Relaxed structures: C2/c SrSiO3(11-1) on I4122 CdAs2(110)

2 cells of SrSiO3(11-1) on 6 of CdAs2(110), with [112] along [1-10]; the film is strained by +3.4% and −0.7% in the plane and −0.9% along its normal. The learned potential PET-MAD placed the film on the substrate, for up to three pairs of terminations. DFT then relaxed up to 6 Å on each side of the interface, with the rest of the substrate held and the rest of the film rigid, and the same atoms of each slab alone.

The interface (96 As, 48 Cd, 144 O, 48 Si and 48 Sr atoms), relaxed in r2SCAN+rVV10:
384
Lattice="0 11.3092 0 -14.1025 0 0 0 0 60.48" pbc="T T F"
Cd -14.082 11.258 7.365
Cd -9.381 11.258 7.365
Cd -4.68 11.258 7.365
As -13.467 4.64 8.704
As -8.767 4.64 8.704
As -4.066 4.64 8.704
As -10.038 6.673 8.701
As -5.338 6.673 8.701
As -0.637 6.673 8.701
As -12.241 1.122 8.833
As -7.54 1.122 8.833
As -2.839 1.122 8.833
As -11.267 10.188 8.846
As -6.566 10.188 8.846
As -1.865 10.188 8.846
Cd -10.473 2.998 9.88
Cd -5.772 2.998 9.88
Cd -1.071 2.998 9.88
Cd -13.033 8.304 9.887
Cd -8.332 8.304 9.887
Cd -3.631 8.304 9.887
As -13.525 1.075 10.909
As -8.825 1.075 10.909
As -4.124 1.075 10.909
As -12.368 4.602 10.874
As -7.667 4.602 10.874
As -2.966 4.602 10.874
As -11.137 6.702 10.874
As -6.436 6.702 10.874
As -1.735 6.702 10.874
As -9.972 10.235 10.919
As -5.271 10.235 10.919
As -0.57 10.235 10.919
Cd -11.752 0 12.653
Cd -7.051 0 12.653
Cd -2.35 0 12.653
Cd -9.402 5.655 12.653
Cd -4.701 5.655 12.653
Cd 0 5.655 12.653
As -9.989 1.071 14.409
As -5.288 1.071 14.409
As -0.588 1.071 14.409
As -11.165 4.583 14.409
As -6.464 4.583 14.409
As -1.763 4.583 14.409
As -12.34 6.726 14.409
As -7.639 6.726 14.409
As -2.938 6.726 14.409
As -13.515 10.238 14.409
As -8.814 10.238 14.409
As -4.113 10.238 14.409
Cd -12.927 2.827 15.48
Cd -8.226 2.827 15.48
Cd -3.526 2.827 15.48
Cd -10.577 8.482 15.48
Cd -5.876 8.482 15.48
Cd -1.175 8.482 15.48
As -11.165 1.071 16.552
As -6.464 1.071 16.552
As -1.763 1.071 16.552
As -9.989 4.583 16.552
As -5.288 4.583 16.552
As -0.588 4.583 16.552
As -13.515 6.726 16.552
As -8.814 6.726 16.552
As -4.113 6.726 16.552
As -12.34 10.238 16.552
As -7.639 10.238 16.552
As -2.938 10.238 16.552
Cd -9.402 0 18.308
Cd -4.701 0 18.308
Cd 0 0 18.308
Cd -11.752 5.655 18.308
Cd -7.051 5.655 18.308
Cd -2.35 5.655 18.308
As -12.34 1.071 20.064
As -7.639 1.071 20.064
As -2.938 1.071 20.064
As -13.515 4.583 20.064
As -8.814 4.583 20.064
As -4.113 4.583 20.064
As -9.989 6.726 20.064
As -5.288 6.726 20.064
As -0.588 6.726 20.064
As -11.165 10.238 20.064
As -6.464 10.238 20.064
As -1.763 10.238 20.064
Cd -10.577 2.827 21.135
Cd -5.876 2.827 21.135
Cd -1.175 2.827 21.135
Cd -12.927 8.482 21.135
Cd -8.226 8.482 21.135
Cd -3.526 8.482 21.135
As -13.515 1.071 22.206
As -8.814 1.071 22.206
As -4.113 1.071 22.206
As -12.34 4.583 22.206
As -7.639 4.583 22.206
As -2.938 4.583 22.206
As -11.165 6.726 22.206
As -6.464 6.726 22.206
As -1.763 6.726 22.206
As -9.989 10.238 22.206
As -5.288 10.238 22.206
As -0.588 10.238 22.206
Cd -0.057 5.601 23.93
Cd -9.23 5.883 23.946
Cd -11.871 11.111 23.938
Cd -7 0.009 23.995
Cd -2.447 11.185 24.013
Cd -4.632 5.749 24.05
As -10.016 1.189 25.321
As -10.993 4.57 25.496
As -12.268 6.672 25.505
As -8.944 10.246 25.511
As -0.612 0.886 25.742
As -1.761 4.398 25.653
Cd -12.823 2.713 25.825
As -6.413 4.678 25.817
As -2.775 6.61 25.863
As -13.42 10.131 25.876
As -4.198 10.193 25.95
As -5.478 0.978 25.98
As -7.612 6.815 25.958
Cd -8.269 2.934 26.709
Cd -10.71 8.494 26.836
Cd -3.507 2.619 26.86
Cd -5.801 8.44 27.2
Cd -1.011 8.45 27.296
As -0.194 4.275 27.592
As -10.734 1.003 27.697
As -13.237 6.459 27.687
As -10.181 4.508 27.794
As -1.691 1.015 27.934
As -9.056 6.668 27.941
As -8.676 10.848 27.87
As -6.798 1.146 28.045
As -5.219 4.437 27.957
As -3.885 6.519 28.038
As -2.926 10.227 28.015
As -12.204 10.375 27.971
O -6.735 8.882 29.17
Cd -7.568 4.899 29.324
Cd -1.629 5.521 29.323
Cd -13.118 2.122 29.524
O -0.335 8.964 29.498
Si -6.321 8.056 30.447
Si -13.72 8.018 30.531
O -14.074 6.438 30.622
O -12.059 8.091 30.646
Sr -11.628 5.493 30.715
O -6.647 6.488 30.665
O -4.704 8.164 30.776
Sr -8.113 10.908 30.883
Sr -1.057 10.923 30.851
O -8.814 4.279 31.146
Sr -4.431 5.556 31.136
O -2.144 4.412 31.255
O -10.157 9.91 31.429
Si -10.953 8.578 31.791
O -7.076 8.774 31.761
O -2.98 9.993 31.801
Si -3.768 8.643 32.041
O -0.141 8.629 31.995
O -9.013 1.618 32.138
O -2.046 1.664 32.151
Si -9.316 3.195 32.214
O -10.241 7.2 32.248
Si -2.416 3.212 32.277
O -10.974 3.369 32.363
O -4.086 3.254 32.5
O -3.107 7.261 32.558
Sr -11.411 0.489 32.75
Sr -8 6.239 32.791
Sr -4.337 0.498 32.851
Sr -0.879 6.198 32.93
O -12.754 5.117 33.122
O -11.875 9.072 33.101
O -4.87 9.082 33.229
O -5.767 5.122 33.256
Si -13.511 9.238 33.334
Si -6.514 9.262 33.252
O -13.791 10.821 33.324
O -6.797 10.846 33.257
Si -12.015 3.783 33.61
O -8.745 3.717 33.707
O -1.763 3.737 33.728
Si -5.069 3.772 33.757
O -12.733 2.435 34.099
O -5.783 2.445 34.275
O -7.027 8.184 34.308
O -13.855 8.18 34.479
Sr -7.909 1.304 34.619
Sr -0.796 1.323 34.576
Sr -11.456 6.999 34.716
Sr -4.418 6.996 34.776
O -10.361 0.232 34.925
O -11.054 4.246 34.892
O -3.306 0.257 34.951
O -4.04 4.256 34.972
Si -9.405 4.298 35.133
Si -2.388 4.308 35.171
O -9.037 5.855 35.218
O -2.009 5.857 35.27
O -10.391 8.88 35.971
O -3.34 8.88 35.971
Si -10.024 10.438 36.04
Si -2.973 10.438 36.04
O -9.098 3.196 36.259
O -2.047 3.196 36.259
O -8.37 10.49 36.255
O -1.319 10.49 36.255
Sr -7.984 7.765 36.475
Sr -0.933 7.765 36.475
Sr -11.559 2.151 36.576
Sr -4.508 2.151 36.576
O -12.601 6.665 36.853
O -5.55 6.665 36.853
O -13.694 0.995 36.969
O -6.643 0.995 36.969
O -10.676 11.024 37.463
Si -7.37 10.98 37.497
O -3.624 11.024 37.463
Si -0.319 10.98 37.497
O -12.621 4.004 37.883
O -5.57 4.004 37.883
Si -12.97 5.566 37.952
Si -5.919 5.566 37.952
O -13.738 9.636 38.039
O -6.686 9.636 38.039
O -7.573 5.657 38.138
O -0.522 5.657 38.138
Sr -7.976 2.929 38.422
Sr -0.925 2.929 38.422
Sr -11.503 8.585 38.423
Sr -4.451 8.585 38.423
O -8.384 0.203 38.71
O -1.333 0.203 38.71
O -9.27 7.535 38.808
O -2.218 7.535 38.808
Si -10.039 0.296 38.895
Si -2.988 0.296 38.895
O -10.388 1.858 38.963
O -3.337 1.858 38.963
O -12.331 6.147 39.383
O -5.28 6.147 39.383
Si -8.586 6.191 39.351
Si -1.534 6.191 39.351
O -9.313 4.869 39.88
O -2.262 4.869 39.88
O -10.406 10.507 39.996
O -3.355 10.507 39.996
Sr -11.45 3.711 40.271
Sr -4.398 3.711 40.271
Sr -7.974 9.407 40.373
Sr -0.923 9.407 40.373
O -13.909 2.663 40.585
O -6.858 2.663 40.585
O -7.585 6.683 40.592
O -0.533 6.683 40.592
Si -12.981 6.733 40.806
Si -5.93 6.733 40.806
O -12.613 8.29 40.876
O -5.561 8.29 40.876
O -13.952 11.301 41.62
O -6.901 11.301 41.62
Si -13.584 1.55 41.689
Si -6.533 1.55 41.689
O -11.931 1.602 41.904
O -4.879 1.602 41.904
O -12.659 5.617 41.908
O -5.607 5.617 41.908
Sr -11.545 10.186 42.124
Sr -4.494 10.186 42.124
Sr -8.069 4.572 42.225
Sr -1.017 4.572 42.225
O -9.11 9.086 42.502
O -2.059 9.086 42.502
O -10.204 3.416 42.617
O -3.152 3.416 42.617
Si -10.931 2.092 43.146
O -7.185 2.136 43.112
Si -3.88 2.092 43.146
O -0.134 2.136 43.112
O -9.13 6.426 43.532
O -2.079 6.426 43.532
Si -9.479 7.987 43.601
Si -2.428 7.987 43.601
O -10.247 0.749 43.688
O -3.196 0.749 43.688
O -11.134 8.079 43.787
O -4.083 8.079 43.787
Sr -11.537 5.351 44.071
Sr -4.485 5.351 44.071
Sr -8.012 11.006 44.072
Sr -0.961 11.006 44.072
O -11.945 2.625 44.359
O -4.894 2.625 44.359
Si -13.6 2.718 44.544
Si -6.549 2.718 44.544
O -12.83 9.956 44.457
O -5.779 9.956 44.457
O -13.949 4.279 44.612
O -6.897 4.279 44.612
Si -12.146 8.613 45
O -8.841 8.568 45.032
Si -5.095 8.613 45
O -1.789 8.568 45.032
O -12.874 7.29 45.529
O -5.823 7.29 45.529
O -13.967 1.62 45.645
O -6.916 1.62 45.645
Sr -7.959 6.133 45.92
Sr -0.907 6.133 45.92
Sr -11.534 0.519 46.022
Sr -4.483 0.519 46.022
O -10.418 5.084 46.234
O -3.367 5.084 46.234
O -11.145 9.105 46.241
O -4.094 9.105 46.241
Si -9.491 9.154 46.455
Si -2.439 9.154 46.455
O -9.122 10.712 46.525
O -2.071 10.712 46.525
O -10.474 2.443 47.308
O -3.423 2.443 47.308
Si -10.097 3.993 47.37
Si -3.046 3.993 47.37
O -9.168 8.03 47.546
O -2.116 8.03 47.546
O -8.437 4.045 47.584
O -1.386 4.045 47.584
Sr -8.068 1.282 47.758
Sr -1.017 1.282 47.758
Sr -11.627 6.977 47.887
Sr -4.576 6.977 47.887
O -12.697 0.068 48.033
O -5.645 0.068 48.033
O -13.709 5.823 48.224
O -6.658 5.823 48.224
Si -7.423 4.549 48.804
Si -0.371 4.549 48.804
O -10.699 4.641 48.79
O -3.648 4.641 48.79
Si -13.061 10.367 49.201
Si -6.01 10.367 49.201
O -12.754 8.778 49.262
O -5.702 8.778 49.262
O -13.82 3.208 49.395
O -6.769 3.208 49.395
O -7.664 10.473 49.351
O -0.613 10.473 49.351
Sr -8.139 7.832 49.635
Sr -1.088 7.832 49.635
Sr -11.58 2.142 49.949
Sr -4.529 2.142 49.949
O -8.375 5.199 50.017
O -1.324 5.199 50.017
O -9.357 0.994 50.122
O -2.306 0.994 50.122
Si -10.044 5.118 50.26
Si -2.993 5.118 50.26
O -10.492 6.649 50.448
O -3.44 6.649 50.448
Si -8.67 10.926 50.607
Si -1.619 10.926 50.607
O -12.428 11.007 50.578
O -5.377 11.007 50.578
O -9.452 9.575 50.895
O -2.401 9.575 50.895
O -10.255 3.919 51.273
O -3.204 3.919 51.273
Sr -8.045 2.647 51.52
Sr -0.994 2.647 51.52
Sr -11.476 8.73 51.553
Sr -4.425 8.73 51.553
O -7.719 0.056 51.871
O -0.667 0.056 51.871
Si -13.1 0.129 52.094
Si -6.048 0.129 52.094
O -12.854 1.714 52.127
O -5.803 1.714 52.127
O -12.569 10.282 53.018
O -5.518 10.282 53.018

The strained slab of C2/c SrSiO3(11-1) alone (144 O, 48 Si and 48 Sr atoms), relaxed in r2SCAN+rVV10:
240
Lattice="0 11.3092 0 -14.1025 0 0 0 0 38.4" pbc="T T F"
O -13.995 9.279 7.423
O -6.944 9.278 7.422
O -13.67 6.56 8.345
O -6.619 6.56 8.345
Si -13.441 8.146 8.364
Si -6.39 8.146 8.364
O -11.773 8.246 8.588
O -4.722 8.246 8.588
Sr -11.434 5.648 8.915
Sr -4.382 5.647 8.915
Sr -7.992 10.864 8.89
Sr -0.941 10.864 8.89
O -9.23 4.4 9.185
O -2.178 4.4 9.184
O -10.02 10.027 9.554
O -2.969 10.027 9.554
Si -10.81 8.677 9.845
Si -3.758 8.677 9.844
O -7.05 8.591 9.88
O 0.001 8.591 9.88
O -8.983 1.652 9.987
O -1.932 1.652 9.988
Si -9.434 3.183 10.182
Si -2.383 3.183 10.182
O -10.129 7.296 10.328
O -3.078 7.296 10.328
O -11.099 3.095 10.434
O -4.048 3.095 10.434
Sr -7.905 6.151 10.515
Sr -0.853 6.151 10.515
Sr -11.337 0.476 10.803
Sr -4.286 0.476 10.803
O -12.708 5.094 11.045
O -5.657 5.094 11.045
O -11.814 9.134 11.098
O -4.763 9.134 11.098
O -13.778 10.829 11.182
O -6.727 10.829 11.183
Si -13.466 9.24 11.251
Si -6.414 9.24 11.251
Si -12.057 3.75 11.639
Si -5.006 3.751 11.639
O -8.777 3.654 11.654
O -1.726 3.654 11.654
O -12.83 2.478 12.217
O -5.779 2.478 12.217
O -13.828 8.238 12.426
O -6.777 8.237 12.426
Sr -7.857 1.319 12.561
Sr -0.806 1.319 12.561
Sr -11.418 7.01 12.688
Sr -4.366 7.01 12.688
O -10.318 0.262 12.893
O -3.267 0.262 12.893
O -11.042 4.254 12.857
O -3.991 4.254 12.857
Si -9.381 4.3 13.073
Si -2.33 4.3 13.073
O -8.999 5.851 13.133
O -1.947 5.851 13.133
O -10.358 8.887 13.917
O -3.307 8.887 13.917
Si -9.991 10.445 13.986
Si -2.939 10.445 13.986
O -9.065 3.203 14.205
O -2.014 3.203 14.205
O -8.337 10.498 14.201
O -1.286 10.498 14.201
Sr -7.951 7.772 14.421
Sr -0.9 7.772 14.421
Sr -11.526 2.159 14.522
Sr -4.475 2.159 14.522
O -12.568 6.672 14.799
O -5.516 6.672 14.799
O -13.661 1.002 14.914
O -6.61 1.002 14.914
O -10.643 11.032 15.409
Si -7.337 10.988 15.443
O -3.591 11.032 15.409
Si -0.286 10.988 15.443
O -12.588 4.012 15.829
O -5.537 4.012 15.829
Si -12.937 5.573 15.898
Si -5.886 5.573 15.898
O -13.704 9.644 15.985
O -6.653 9.644 15.985
O -7.54 5.665 16.084
O -0.489 5.665 16.084
Sr -7.943 2.937 16.368
Sr -0.892 2.937 16.368
Sr -11.47 8.593 16.369
Sr -4.418 8.593 16.369
O -8.351 0.211 16.655
O -1.3 0.211 16.655
Si -10.006 0.304 16.841
Si -2.955 0.304 16.841
O -9.236 7.542 16.754
O -2.185 7.542 16.754
O -10.355 1.866 16.909
O -3.304 1.866 16.909
O -12.298 6.154 17.329
Si -8.553 6.199 17.297
O -5.247 6.154 17.329
Si -1.501 6.199 17.297
O -9.28 4.877 17.826
O -2.229 4.877 17.826
O -10.373 10.515 17.942
O -3.322 10.515 17.942
Sr -11.416 3.719 18.217
Sr -4.365 3.719 18.217
Sr -7.941 9.415 18.319
Sr -0.89 9.415 18.319
O -13.876 2.67 18.531
O -6.825 2.67 18.531
O -7.552 6.691 18.538
O -0.5 6.691 18.538
Si -12.948 6.74 18.752
Si -5.897 6.74 18.752
O -12.579 8.298 18.822
O -5.528 8.298 18.822
O -13.919 -0.001 19.566
O -6.867 -0.001 19.566
Si -13.551 1.557 19.635
Si -6.5 1.557 19.635
O -11.898 1.61 19.85
O -4.846 1.61 19.85
O -12.626 5.625 19.854
O -5.574 5.625 19.854
Sr -11.512 10.194 20.07
Sr -4.46 10.194 20.07
Sr -8.036 4.58 20.171
Sr -0.984 4.58 20.171
O -9.077 9.093 20.448
O -2.026 9.093 20.448
O -10.171 3.423 20.563
O -3.119 3.423 20.563
Si -10.898 2.1 21.092
O -7.152 2.144 21.058
Si -3.847 2.1 21.092
O -0.101 2.144 21.058
O -9.097 6.433 21.478
O -2.046 6.433 21.478
Si -9.446 7.995 21.547
Si -2.395 7.995 21.547
O -10.214 0.756 21.634
O -3.162 0.756 21.634
O -11.101 8.086 21.733
O -4.05 8.086 21.733
Sr -11.504 5.358 22.017
Sr -4.452 5.358 22.017
Sr -7.979 11.014 22.018
Sr -0.928 11.014 22.018
O -11.912 2.632 22.305
O -4.861 2.632 22.305
O -12.797 9.964 22.403
O -5.746 9.964 22.403
Si -13.567 2.725 22.49
Si -6.516 2.725 22.49
O -13.916 4.287 22.558
O -6.864 4.287 22.558
Si -12.113 8.62 22.946
Si -5.062 8.62 22.946
O -8.807 8.576 22.978
O -1.756 8.576 22.978
O -12.841 7.298 23.475
O -5.79 7.298 23.475
O -13.934 1.627 23.591
O -6.883 1.627 23.591
Sr -7.926 6.14 23.866
Sr -0.874 6.14 23.866
Sr -11.501 0.527 23.968
Sr -4.45 0.527 23.968
O -10.385 5.092 24.18
O -3.334 5.092 24.18
O -11.112 9.112 24.186
O -4.061 9.112 24.186
Si -9.458 9.162 24.401
Si -2.406 9.162 24.401
O -9.089 10.719 24.471
O -2.038 10.719 24.471
O -10.441 2.451 25.254
O -3.389 2.451 25.254
Si -10.064 4 25.316
Si -3.013 4 25.316
O -8.404 4.053 25.53
O -1.353 4.053 25.53
O -9.135 8.037 25.492
O -2.083 8.037 25.492
Sr -8.035 1.289 25.703
Sr -0.984 1.289 25.703
Sr -11.594 6.984 25.833
Sr -4.543 6.984 25.833
O -12.664 0.075 25.979
O -5.612 0.075 25.979
O -13.676 5.831 26.169
O -6.625 5.831 26.169
O -10.666 4.648 26.736
Si -7.39 4.556 26.75
O -3.614 4.648 26.736
Si -0.338 4.556 26.75
Si -13.028 10.375 27.147
Si -5.977 10.375 27.147
O -12.721 8.785 27.208
O -5.669 8.785 27.208
O -13.787 3.216 27.341
O -6.736 3.216 27.341
O -7.631 10.481 27.297
O -0.579 10.481 27.297
Sr -8.106 7.839 27.58
Sr -1.054 7.839 27.58
Sr -11.547 2.149 27.895
Sr -4.496 2.149 27.895
O -8.342 5.207 27.963
O -1.291 5.207 27.963
O -9.324 1.001 28.067
O -2.273 1.001 28.067
Si -10.011 5.126 28.206
Si -2.959 5.126 28.206
O -10.459 6.657 28.394
O -3.407 6.657 28.394
O -12.395 11.014 28.524
O -5.344 11.014 28.524
Si -8.637 10.934 28.552
Si -1.586 10.934 28.552
O -9.419 9.582 28.84
O -2.368 9.582 28.84
O -10.222 3.927 29.219
O -3.171 3.927 29.219
Sr -8.012 2.655 29.466
Sr -0.961 2.655 29.466
Sr -11.443 8.738 29.499
Sr -4.391 8.738 29.499
O -7.686 0.063 29.817
O -0.634 0.063 29.817
Si -13.066 0.137 30.04
Si -6.015 0.137 30.04
O -12.821 1.721 30.073
O -5.77 1.721 30.073
O -12.536 10.29 30.964
O -5.485 10.29 30.964
